Relaxed structures from a DFT study of Cu on Si's site in SiGe (F-43m)

They can include metastable forms and reference structures, such as a clean host or a free molecule. Learned potentials proposed many of the starting structures, and made any amorphous part.

A periodic cell (CuGe128Si127, net moment 1 μB), relaxed in r2SCAN:
256
Lattice="-11.0935 11.0935 11.0935 11.0935 -11.0935 11.0935 11.0935 11.0935 -11.0935" pbc="T T T"
Si 9.707 9.706 -9.707
Ge 8.322 8.318 -8.319
Ge 13.865 8.318 -8.32
Si 15.251 6.931 -6.933
Si 6.934 9.706 -6.934
Ge 13.867 5.55 -5.54
Ge 5.547 8.319 -5.548
Ge 11.093 8.318 -5.546
Ge 8.321 11.093 -5.548
Ge 5.547 13.868 -5.549
Si 4.161 4.16 -4.161
Si 9.708 4.158 -4.159
Si 15.252 4.16 -4.158
Si 6.933 6.933 -4.16
Si 12.478 6.937 -4.155
Si 4.158 9.708 -4.16
Si 9.705 9.707 -4.159
Si 6.933 12.483 -4.162
Ge 2.773 2.773 -2.774
Ge 8.32 2.774 -2.772
Ge 13.865 2.773 -2.772
Ge 5.546 5.547 -2.773
Ge 11.092 5.547 -2.772
Ge 8.318 8.321 -2.772
Ge 5.545 11.095 -2.776
Ge 8.317 13.867 -2.772
Ge 5.544 16.639 -2.773
Si 4.158 1.388 -1.385
Si 9.706 1.386 -1.385
Si 15.254 1.387 -1.385
Si 1.387 4.161 -1.387
Si 6.932 4.161 -1.385
Si 12.48 4.161 -1.385
Si 4.156 6.937 -1.385
Si 9.705 6.935 -1.385
Si 1.389 9.714 -1.384
Si 6.927 9.71 -1.384
Si 4.146 12.477 -1.381
Si 9.704 12.479 -1.386
Si 6.928 15.251 -1.384
Si 4.157 18.025 -1.385
Ge 2.772 -0.001 0.001
Ge 8.319 0 0.001
Ge 13.867 -0.001 0
Ge 19.414 0 0.001
Ge 0 2.775 0.001
Ge 5.545 2.774 0.001
Ge 11.092 2.775 0
Ge 16.641 2.773 0.001
Ge 2.771 5.549 0.002
Ge 8.317 5.55 0
Ge 13.867 5.548 0.001
Ge 0 8.328 0.003
Ge 5.537 8.328 0.002
Ge 11.092 8.322 0.001
Ge 2.733 11.127 0.008
Ge 8.316 11.096 0.002
Ge 0.039 13.848 -0.009
Ge 5.535 13.866 0.002
Ge 2.771 16.633 0
Ge 0.001 19.412 0.001
Si 4.158 -1.388 1.388
Si 9.706 -1.387 1.386
Si 15.255 -1.388 1.388
Si 1.386 1.387 1.387
Si 6.932 1.387 1.387
Si 12.48 1.387 1.387
Si 18.028 1.387 1.387
Si -1.386 4.161 1.388
Si 4.158 4.161 1.387
Si 9.705 4.162 1.388
Si 15.253 4.16 1.386
Si 1.386 6.938 1.388
Si 6.928 6.938 1.389
Si 12.48 6.935 1.387
Si -1.369 9.721 1.403
Si 4.134 9.729 1.381
Si 9.704 9.708 1.387
Cu 1.375 12.484 1.393
Si 6.925 12.481 1.387
Si -1.362 15.232 1.376
Si 4.142 15.239 1.398
Si 1.387 18.022 1.387
Ge 8.319 -2.774 2.774
Ge 0 -0.001 2.774
Ge 5.545 0 2.773
Ge 11.093 -0.001 2.774
Ge 16.641 0 2.773
Ge -2.773 2.774 2.773
Ge 2.772 2.775 2.774
Ge 8.319 2.774 2.773
Ge 13.867 2.774 2.774
Ge 0.001 5.549 2.774
Ge 5.543 5.549 2.774
Ge 11.093 5.549 2.773
Ge -2.771 8.321 2.774
Ge 2.767 8.329 2.776
Ge 8.316 8.323 2.774
Ge 0.042 11.113 2.764
Ge 5.533 11.099 2.774
Ge 2.742 13.839 2.758
Ge -2.756 13.86 2.772
Ge 8.316 13.866 2.773
Ge 0.005 16.63 2.773
Ge 5.543 16.639 2.773
Si 1.387 -1.388 4.161
Si 6.932 -1.387 4.159
Si 12.48 -1.388 4.159
Si -1.386 1.388 4.16
Si 4.158 1.385 4.159
Si 9.706 1.387 4.159
Si 15.254 1.386 4.159
Si -4.159 4.16 4.159
Si 1.386 4.161 4.161
Si 6.932 4.161 4.159
Si 12.479 4.161 4.159
Si -1.386 6.935 4.162
Si 4.156 6.937 4.159
Si 9.705 6.936 4.159
Si -4.156 9.708 4.161
Si 1.373 9.705 4.168
Si 6.927 9.711 4.158
Si -1.372 12.465 4.156
Si 4.147 12.49 4.158
Si -4.152 15.248 4.157
Si 1.396 15.245 4.159
Si 6.928 15.252 4.16
Si -1.383 18.022 4.158
Ge 8.319 -5.547 5.547
Ge 5.546 -2.773 5.548
Ge 11.092 -2.774 5.545
Ge 2.773 0 5.548
Ge 8.319 -0.001 5.545
Ge 13.865 0.001 5.545
Ge 0 2.773 5.548
Ge 5.544 2.774 5.545
Ge 11.094 2.773 5.545
Ge -2.774 5.546 5.548
Ge 2.773 5.548 5.548
Ge 8.318 5.548 5.544
Ge 13.867 5.549 5.544
Ge -5.546 8.321 5.547
Ge 5.544 8.322 5.546
Ge 11.092 8.326 5.541
Ge 2.771 11.092 5.545
Ge 8.317 11.094 5.546
Ge -5.543 13.867 5.546
Ge 0.001 13.865 5.544
Ge -2.771 16.638 5.546
Ge -0.001 8.311 5.559
Ge -2.773 11.093 5.552
Ge 5.547 13.867 5.552
Si 9.706 -6.934 6.934
Si 6.933 -4.16 6.934
Si 12.477 -4.163 6.93
Si 4.161 -1.386 6.935
Si 9.706 -1.387 6.931
Si 1.386 1.387 6.935
Si 6.931 1.385 6.93
Si 12.48 1.387 6.934
Si -1.388 4.159 6.935
Si 4.16 4.159 6.934
Si 9.707 4.161 6.932
Si 15.253 4.161 6.93
Si -4.16 6.933 6.934
Si 1.387 6.926 6.943
Si 6.933 6.934 6.934
Si 12.482 6.941 6.925
Si -6.933 9.708 6.934
Si -1.387 9.705 6.937
Si 4.158 9.708 6.935
Si 9.706 9.708 6.933
Si -4.161 12.481 6.937
Si 1.386 12.48 6.934
Si 6.935 12.479 6.938
Ge 8.322 -8.319 8.323
Ge 5.547 -5.545 8.323
Ge 11.093 -5.546 8.321
Ge 2.774 -2.771 8.324
Ge 8.322 -2.772 8.321
Ge 13.866 -2.776 8.316
Ge -0.001 0 8.321
Ge 5.55 0 8.322
Ge 11.092 0 8.319
Ge 2.774 2.773 8.321
Ge 8.318 2.774 8.314
Ge 13.867 2.777 8.318
Ge -0.002 5.541 8.327
Ge 5.547 5.546 8.321
Ge 11.093 5.557 8.308
Ge -8.32 8.32 8.32
Ge -2.775 8.319 8.324
Ge 2.774 8.319 8.322
Ge 8.319 8.321 8.32
Ge -5.549 11.093 8.323
Ge 0 11.094 8.322
Ge 5.546 11.093 8.322
Si 9.708 -9.708 9.708
Si 6.934 -6.933 9.708
Si 4.161 -4.158 9.709
Si 9.709 -4.157 9.709
Si 1.385 -1.384 9.709
Si 6.94 -1.383 9.711
Si 4.162 1.387 9.708
Si 9.717 1.395 9.709
Si 1.387 4.156 9.711
Si 6.938 4.157 9.708
Si 12.473 4.164 9.698
Si -1.388 6.931 9.709
Si 4.161 6.932 9.709
Si 9.709 6.932 9.707
Si -9.708 9.706 9.706
Si -4.162 9.707 9.709
Si 1.386 9.706 9.708
Si 6.934 9.706 9.709
Ge 8.321 -5.545 11.094
Ge 5.551 -2.771 11.094
Ge 2.775 0.001 11.095
Ge 8.335 0.003 11.098
Ge -0.002 2.772 11.095
Ge 5.551 2.771 11.095
Ge -2.777 5.545 11.094
Ge 2.774 5.545 11.095
Ge 8.328 5.541 11.094
Ge -5.549 8.319 11.094
Ge -0.001 8.319 11.095
Ge 5.549 8.318 11.094
Si 6.934 -4.16 12.48
Si 4.163 -1.385 12.481
Si 1.387 1.387 12.481
Si 6.941 1.386 12.481
Si -1.389 4.159 12.481
Si 4.162 4.159 12.48
Si -4.162 6.933 12.479
Si 1.386 6.932 12.481
Si 6.938 6.93 12.482
Ge 5.547 -5.547 13.867
Ge 2.774 -2.771 13.866
Ge -0.002 0.002 13.866
Ge 5.551 0.002 13.867
Ge 2.775 2.773 13.867
Ge -0.001 5.545 13.866
Ge 5.551 5.543 13.867
Ge 2.774 8.318 13.866
Si 4.161 -4.158 15.252
Si 1.388 -1.383 15.25
Si -1.389 1.387 15.254
Si 4.162 1.386 15.254
Si 1.385 4.158 15.252
Si -1.388 6.932 15.252
Si 4.161 6.931 15.253
Ge 2.774 0.001 16.64
Ge -0.001 2.773 16.64
Ge 2.775 5.544 16.638
Si 1.387 1.387 18.027
Ge 0 0 19.413

A periodic cell (CuGe128Si127, net moment 1 μB), relaxed in r2SCAN:
256
Lattice="-11.0935 11.0935 11.0935 11.0935 -11.0935 11.0935 11.0935 11.0935 -11.0935" pbc="T T T"
Si 6.943 9.698 -6.941
Si 12.48 9.697 -6.935
Ge 11.095 8.306 -5.551
Ge 8.333 11.089 -5.563
Ge 13.867 5.538 -5.532
Si 4.157 4.164 -4.158
Si 6.933 6.933 -4.161
Si 12.479 6.931 -4.151
Si 9.708 9.701 -4.166
Si 6.951 12.484 -4.185
Si 9.702 4.162 -4.142
Si 15.258 4.16 -4.144
Ge 2.771 2.776 -2.77
Ge 8.311 2.776 -2.76
Ge 13.868 2.773 -2.761
Ge 11.09 5.55 -2.762
Ge 5.541 5.556 -2.77
Ge 8.318 8.321 -2.774
Ge 5.57 11.092 -2.811
Ge 11.093 11.091 -2.778
Ge 5.545 16.635 -2.777
Ge 2.771 19.401 -2.769
Si 4.148 1.387 -1.377
Si 9.699 1.386 -1.378
Si 15.259 1.387 -1.378
Si 1.387 4.168 -1.385
Si 6.923 4.168 -1.379
Si 12.479 4.162 -1.379
Si 9.702 6.94 -1.381
Si 4.15 6.952 -1.385
Si 6.928 9.716 -1.391
Si 4.186 12.485 -1.438
Si 9.706 12.479 -1.391
Si 6.929 15.249 -1.388
Si 4.149 18.003 -1.38
Si 1.385 20.791 -1.385
Ge 2.73 11.21 -0.067
Ge 8.311 -0.004 0.004
Ge 13.872 -0.005 0.003
Ge 19.422 -0.005 0.004
Ge 0.005 2.779 0.003
Ge 5.537 2.777 0.004
Ge 11.086 2.777 0.003
Ge 16.648 2.777 0.004
Ge 2.767 5.562 0.002
Ge 8.302 5.564 0.002
Ge 13.868 5.55 0.003
Ge 11.091 8.325 0.002
Ge 0.008 8.361 0.005
Ge 5.511 8.365 0.001
Ge 8.317 11.098 -0.001
Ge 5.537 13.862 -0.005
Ge 2.764 16.599 0.005
Ge 0.005 19.398 0.002
Si 1.386 1.386 1.387
Si 6.924 1.387 1.386
Si 12.479 1.386 1.386
Si 18.035 1.386 1.386
Si -1.38 4.17 1.387
Si 4.152 4.17 1.386
Si 9.695 4.17 1.387
Si 15.26 4.167 1.386
Si 12.479 6.938 1.386
Si 1.384 6.958 1.386
Si 6.909 6.962 1.387
Si 9.703 9.712 1.387
Si -1.344 9.772 1.408
Si 4.096 9.791 1.375
Cu 1.385 12.48 1.397
Si 6.927 12.481 1.386
Si -1.324 15.168 1.375
Si 4.117 15.188 1.409
Si 1.387 18.002 1.386
Si -1.38 20.79 1.386
Ge 0.004 -0.006 2.77
Ge 5.537 -0.004 2.768
Ge 11.088 -0.003 2.769
Ge 16.649 -0.005 2.768
Ge -2.765 2.777 2.768
Ge 2.767 2.779 2.77
Ge 8.31 2.778 2.768
Ge 13.87 2.776 2.769
Ge 0.003 5.562 2.772
Ge 5.533 5.564 2.771
Ge 11.09 5.551 2.769
Ge 8.313 8.329 2.773
Ge -2.753 8.351 2.773
Ge 2.754 8.364 2.771
Ge 5.533 11.108 2.781
Ge 0.026 11.194 2.817
Ge 2.746 13.766 2.817
Ge -2.761 13.851 2.78
Ge 8.317 13.863 2.775
Ge 0.017 16.595 2.771
Ge 5.525 16.609 2.773
Ge -2.761 19.396 2.771
Ge 2.768 19.398 2.772
Si 6.923 -1.394 4.151
Si 12.48 -1.39 4.151
Si -1.378 1.388 4.151
Si 4.149 1.385 4.151
Si 9.699 1.387 4.151
Si 15.259 1.385 4.151
Si -4.151 4.167 4.151
Si 1.385 4.169 4.158
Si 6.923 4.168 4.152
Si 12.479 4.162 4.151
Si -1.382 6.95 4.161
Si 9.703 6.938 4.155
Si 4.147 6.959 4.153
Si -4.159 9.712 4.166
Si 1.368 9.739 4.176
Si 6.926 9.714 4.16
Si -1.411 12.47 4.211
Si 4.183 12.489 4.212
Si -4.154 15.246 4.16
Si 1.403 15.22 4.176
Si 6.93 15.247 4.166
Si -1.376 18 4.153
Si 4.153 18.01 4.161
Ge 8.32 -5.548 5.548
Ge 5.542 -2.781 5.544
Ge 11.09 -2.779 5.533
Ge 16.644 -2.778 5.537
Ge 2.77 -0.004 5.543
Ge 8.309 -0.003 5.531
Ge 13.868 0 5.533
Ge 0.001 2.777 5.543
Ge 5.532 2.777 5.531
Ge 11.091 2.773 5.533
Ge 16.65 2.776 5.531
Ge -2.77 5.554 5.544
Ge 2.77 5.56 5.543
Ge 8.314 5.551 5.537
Ge 13.868 5.551 5.533
Ge -5.548 8.321 5.548
Ge 5.543 8.326 5.549
Ge 11.091 8.32 5.544
Ge -2.771 16.633 5.549
Ge -0.001 8.328 5.562
Ge -2.8 11.091 5.585
Ge 2.78 11.092 5.57
Ge 8.319 11.093 5.552
Ge -5.547 13.867 5.551
Ge -0.008 13.868 5.57
Ge 5.572 13.869 5.586
Si 9.709 -6.929 6.939
Si 6.932 -4.161 6.934
Si 12.477 -4.157 6.925
Si 4.157 -1.391 6.931
Si 9.698 -1.393 6.909
Si 15.257 -1.386 6.919
Si 1.386 1.386 6.929
Si 6.914 1.382 6.909
Si 12.479 1.386 6.917
Si -1.385 4.164 6.931
Si 4.157 4.165 6.927
Si 9.702 4.158 6.919
Si 15.261 4.166 6.909
Si -4.161 6.934 6.934
Si 1.386 6.935 6.942
Si 6.933 6.933 6.933
Si 12.482 6.93 6.925
Si -6.937 9.702 6.939
Si -1.393 9.706 6.949
Si 9.708 9.702 6.936
Si 1.386 12.48 6.949
Si 4.164 9.704 6.952
Si -4.18 12.482 6.959
Si 6.952 12.478 6.959
Ge 8.334 -8.316 8.337
Ge 5.551 -5.543 8.331
Ge 11.094 -5.534 8.324
Ge 2.774 -2.772 8.324
Ge 8.321 -2.769 8.317
Ge 13.865 -2.764 8.306
Ge 5.545 -0.001 8.315
Ge 11.08 -0.007 8.286
Ge -2.773 2.774 8.315
Ge 2.772 2.775 8.315
Ge 8.295 2.774 8.282
Ge 13.879 2.779 8.286
Ge -0.002 5.545 8.324
Ge 5.547 5.545 8.319
Ge 11.094 5.537 8.306
Ge -2.779 8.316 8.331
Ge 2.775 8.316 8.331
Ge 8.324 8.31 8.323
Ge -5.563 11.089 8.337
Ge -0.003 11.094 8.332
Ge 5.554 11.09 8.333
Ge 11.095 11.09 8.323
Si 9.717 -9.708 9.716
Si 6.943 -6.926 9.715
Si 4.162 -4.156 9.712
Si 9.716 -4.137 9.713
Si 1.385 -1.384 9.707
Si 6.936 -1.383 9.706
Si 12.483 -1.356 9.69
Si 4.159 1.388 9.702
Si 9.679 1.382 9.655
Si 12.476 4.128 9.69
Si 1.387 4.157 9.707
Si 6.937 4.15 9.703
Si -1.39 6.929 9.712
Si 4.163 6.926 9.713
Si 9.716 6.914 9.708
Si -4.171 9.699 9.714
Si 1.386 9.704 9.714
Si 6.942 9.699 9.714
Ge 11.135 2.657 11.026
Ge 8.33 -5.532 11.096
Ge 5.55 -2.767 11.094
Ge 2.774 0.002 11.092
Ge 8.328 0.005 11.089
Ge -0.002 2.77 11.092
Ge 5.548 2.768 11.092
Ge -2.778 5.54 11.094
Ge 2.774 5.541 11.096
Ge 8.354 5.501 11.094
Ge -5.558 8.304 11.096
Ge -0.002 8.316 11.097
Ge 5.563 8.302 11.096
Ge -8.327 11.088 11.097
Si 6.947 -4.141 12.481
Si 4.162 -1.381 12.48
Si 1.386 1.386 12.481
Si 6.939 1.385 12.48
Si -1.39 4.154 12.48
Si 4.162 4.154 12.48
Si -4.176 6.914 12.481
Si 1.386 6.928 12.48
Si 6.956 6.905 12.481
Si -6.942 9.696 12.48
Si -1.395 9.7 12.479
Si 4.17 9.696 12.481
Ge 5.557 -5.535 13.864
Ge 2.774 -2.768 13.863
Ge -0.002 0.002 13.869
Ge 5.549 0.003 13.869
Ge 2.774 2.771 13.869
Ge -0.002 5.541 13.863
Ge 5.552 5.537 13.866
Ge -2.785 8.308 13.864
Ge 2.775 8.315 13.862
Si 4.163 -4.154 15.246
Si -1.391 6.926 15.246
Si 4.163 6.928 15.248
Si 1.387 -1.385 15.253
Si -1.388 1.387 15.258
Si 4.16 1.385 15.258
Si 1.385 4.158 15.253
Ge 2.772 -0.002 16.645
Ge 0 2.775 16.645
Ge 2.774 5.546 16.637
Si 1.386 1.386 18.03

A periodic cell (CuGe128Si127, charge -1, net moment 2 μB), relaxed in r2SCAN:
256
Lattice="-11.0935 11.0935 11.0935 11.0935 -11.0935 11.0935 11.0935 11.0935 -11.0935" pbc="T T T"
Si 6.94 9.701 -6.938
Si 12.481 9.7 -6.933
Ge 8.326 11.092 -5.554
Ge 13.863 5.557 -5.523
Ge 11.093 8.312 -5.547
Si 6.934 6.932 -4.162
Si 9.706 9.704 -4.162
Si 6.939 12.479 -4.172
Si 9.707 4.16 -4.149
Si 15.257 4.164 -4.15
Si 12.481 6.943 -4.144
Ge 2.773 2.775 -2.774
Ge 8.316 2.775 -2.765
Ge 13.867 2.774 -2.767
Ge 5.544 5.551 -2.772
Ge 11.091 5.551 -2.765
Ge 8.315 8.322 -2.772
Ge 5.55 11.097 -2.79
Ge 11.091 11.093 -2.774
Ge 8.311 13.867 -2.772
Ge 5.541 16.635 -2.773
Ge 2.773 19.405 -2.772
Si 4.154 1.387 -1.382
Si 9.703 1.385 -1.382
Si 15.256 1.388 -1.382
Si 1.388 4.165 -1.387
Si 6.928 4.163 -1.383
Si 12.481 4.163 -1.382
Si 4.155 6.943 -1.389
Si 9.703 6.938 -1.382
Si 6.922 9.711 -1.389
Si 4.147 12.462 -1.402
Si 9.7 12.478 -1.387
Si 6.915 15.242 -1.378
Si 4.148 18.008 -1.378
Ge 8.315 -0.003 0.002
Ge 13.868 -0.002 0.002
Ge 19.419 -0.003 0.003
Ge 0.004 2.777 0.002
Ge 5.541 2.776 0.003
Ge 11.09 2.775 0.002
Ge 16.644 2.775 0.003
Ge 2.769 5.557 0.001
Ge 8.311 5.555 0.003
Ge 13.868 5.551 0.003
Ge 0.009 8.347 -0.002
Ge 5.523 8.343 0.006
Ge 11.09 8.326 0.003
Ge 8.308 11.097 0.001
Ge 2.697 11.154 -0.025
Ge 0.06 13.791 -0.032
Ge 5.513 13.856 0.004
Ge 2.761 16.606 0.003
Ge 0.003 19.402 0.001
Si 1.386 1.386 1.387
Si 6.928 1.386 1.387
Si 12.48 1.387 1.387
Si 18.031 1.386 1.387
Si -1.382 4.166 1.388
Si 4.154 4.166 1.386
Si 9.701 4.164 1.387
Si 15.258 4.165 1.387
Si 6.919 6.947 1.384
Si 12.479 6.938 1.387
Si 1.386 6.951 1.387
Si 9.699 9.712 1.386
Si -1.335 9.759 1.409
Si 4.107 9.759 1.36
Cu 1.394 12.496 1.387
Si 6.914 12.48 1.388
Si -1.335 15.2 1.357
Si 4.105 15.199 1.42
Si 1.386 18.008 1.387
Si -1.382 20.793 1.386
Ge 0.003 -0.004 2.772
Ge 5.54 -0.003 2.77
Ge 11.091 -0.002 2.772
Ge 16.644 -0.003 2.772
Ge -2.768 2.776 2.771
Ge 2.768 2.777 2.772
Ge 8.315 2.775 2.771
Ge 13.869 2.776 2.772
Ge 0.003 5.557 2.773
Ge 5.539 5.556 2.773
Ge 11.091 5.551 2.772
Ge -2.75 8.344 2.767
Ge 2.765 8.348 2.773
Ge 8.309 8.328 2.773
Ge 5.515 11.104 2.775
Ge 0.07 11.159 2.794
Ge 2.707 13.795 2.812
Ge -2.744 13.858 2.771
Ge 8.308 13.863 2.773
Ge 0.011 16.607 2.773
Ge 5.523 16.616 2.769
Ge -2.766 19.403 2.773
Ge 2.769 19.402 2.773
Si 6.928 -1.39 4.156
Si 12.481 -1.39 4.156
Si -1.382 1.387 4.156
Si 4.152 1.386 4.154
Si 9.703 1.388 4.156
Si 15.256 1.385 4.156
Si -4.156 4.163 4.157
Si 1.384 4.165 4.161
Si 6.926 4.165 4.155
Si 12.479 4.163 4.156
Si -1.382 6.944 4.162
Si 4.15 6.948 4.154
Si 9.701 6.94 4.155
Si -4.15 9.712 4.162
Si 1.372 9.717 4.179
Si 6.916 9.717 4.153
Si -1.374 12.466 4.176
Si 4.158 12.502 4.188
Si 9.7 12.481 4.161
Si -4.144 15.243 4.153
Si 1.409 15.249 4.184
Si 6.924 15.25 4.164
Si -1.376 18.009 4.153
Si 4.156 18.017 4.164
Ge 5.544 -2.777 5.546
Ge 11.091 -2.778 5.539
Ge 16.642 -2.776 5.541
Ge 2.772 -0.002 5.547
Ge 8.315 -0.002 5.539
Ge 13.866 0 5.541
Ge -0.001 2.775 5.548
Ge 5.536 2.774 5.536
Ge 11.092 2.774 5.541
Ge 16.643 2.776 5.54
Ge 8.316 5.55 5.54
Ge -2.772 5.551 5.546
Ge 2.773 5.553 5.547
Ge 13.868 5.551 5.54
Ge -5.542 8.322 5.545
Ge 5.542 8.324 5.548
Ge 11.092 8.328 5.538
Ge 8.312 11.093 5.547
Ge -5.54 13.867 5.546
Ge -2.769 16.636 5.548
Ge 0.004 8.315 5.565
Ge -2.777 11.098 5.563
Ge 2.779 11.091 5.559
Ge -0.002 13.872 5.558
Ge 5.558 13.864 5.572
Si 9.707 -6.931 6.936
Si 6.934 -4.159 6.936
Si 12.48 -4.169 6.918
Si 4.162 -1.387 6.936
Si 9.706 -1.387 6.922
Si 15.255 -1.389 6.925
Si 1.386 1.386 6.934
Si 6.922 1.388 6.917
Si 12.479 1.386 6.928
Si -1.391 4.16 6.936
Si 4.159 4.162 6.931
Si 9.703 4.163 6.925
Si 15.252 4.159 6.924
Si -4.162 6.932 6.936
Si 1.385 6.926 6.947
Si 6.931 6.935 6.931
Si 12.478 6.941 6.92
Si -6.934 9.703 6.936
Si -1.389 9.705 6.941
Si 4.16 9.707 6.945
Si 9.703 9.707 6.931
Si -4.166 12.479 6.946
Si 1.387 12.48 6.94
Si -6.931 15.253 6.931
Si 6.944 12.481 6.951
Ge 8.329 -8.319 8.332
Ge 5.549 -5.544 8.328
Ge 11.093 -5.541 8.32
Ge 2.774 -2.764 8.331
Ge 8.323 -2.77 8.319
Ge 13.862 -2.782 8.299
Ge 5.553 0 8.32
Ge 11.087 -0.004 8.308
Ge 2.775 2.773 8.32
Ge 8.308 2.77 8.296
Ge 13.868 2.777 8.311
Ge -0.002 5.539 8.329
Ge 5.55 5.545 8.321
Ge 11.096 5.553 8.301
Ge -2.777 8.317 8.326
Ge 2.775 8.316 8.328
Ge 8.322 8.316 8.322
Ge -5.554 11.092 8.328
Ge 0 11.093 8.326
Ge 5.551 11.091 8.329
Ge 11.093 11.091 8.32
Si 9.714 -9.708 9.714
Si 6.94 -6.929 9.713
Si 4.165 -4.153 9.713
Si 9.715 -4.146 9.713
Si 1.386 -1.38 9.713
Si 6.948 -1.377 9.713
Si 12.496 -1.382 9.683
Si 4.165 1.388 9.706
Si 9.708 1.405 9.68
Si 12.458 4.15 9.688
Si 1.386 4.154 9.712
Si 6.942 4.156 9.704
Si -1.393 6.926 9.712
Si 4.163 6.929 9.711
Si 9.71 6.923 9.704
Si -4.167 9.701 9.712
Si 1.385 9.704 9.711
Si 6.938 9.703 9.711
Si 12.478 9.7 9.706
Ge 8.327 -5.538 11.095
Ge 5.556 -2.766 11.095
Ge 2.776 0.004 11.096
Ge 8.348 0.01 11.091
Ge -0.005 2.769 11.095
Ge 5.557 2.77 11.094
Ge -2.785 5.538 11.095
Ge 2.776 5.541 11.097
Ge 8.343 5.524 11.099
Ge -5.556 8.309 11.094
Ge -0.003 8.315 11.096
Ge 5.554 8.312 11.097
Ge -8.324 11.089 11.095
Si 6.947 -4.146 12.483
Si 4.166 -1.381 12.481
Si 1.386 1.387 12.48
Si 6.951 1.386 12.48
Si -1.395 4.154 12.481
Si 4.166 4.154 12.48
Si -4.175 6.919 12.484
Si 1.386 6.928 12.48
Si 6.946 6.92 12.477
Si -6.94 9.699 12.481
Si -1.392 9.702 12.481
Si 4.164 9.702 12.48
Ge 5.555 -5.538 13.864
Ge 2.776 -2.768 13.864
Ge -0.004 0.004 13.865
Ge 5.557 0.004 13.866
Ge 2.776 2.769 13.866
Ge -0.004 5.54 13.864
Ge 5.556 5.539 13.866
Ge -2.782 8.312 13.864
Ge 2.775 8.315 13.865
Si 4.163 -4.155 15.25
Si 1.386 -1.38 15.248
Si 1.386 4.153 15.248
Si -1.39 6.928 15.25
Si 4.165 6.927 15.249
Si 4.165 1.385 15.255
Ge 2.775 0 16.641
Ge -0.003 2.773 16.641
Ge -2.777 5.545 16.639
Ge 2.774 5.538 16.63
Si 1.386 1.386 18.027
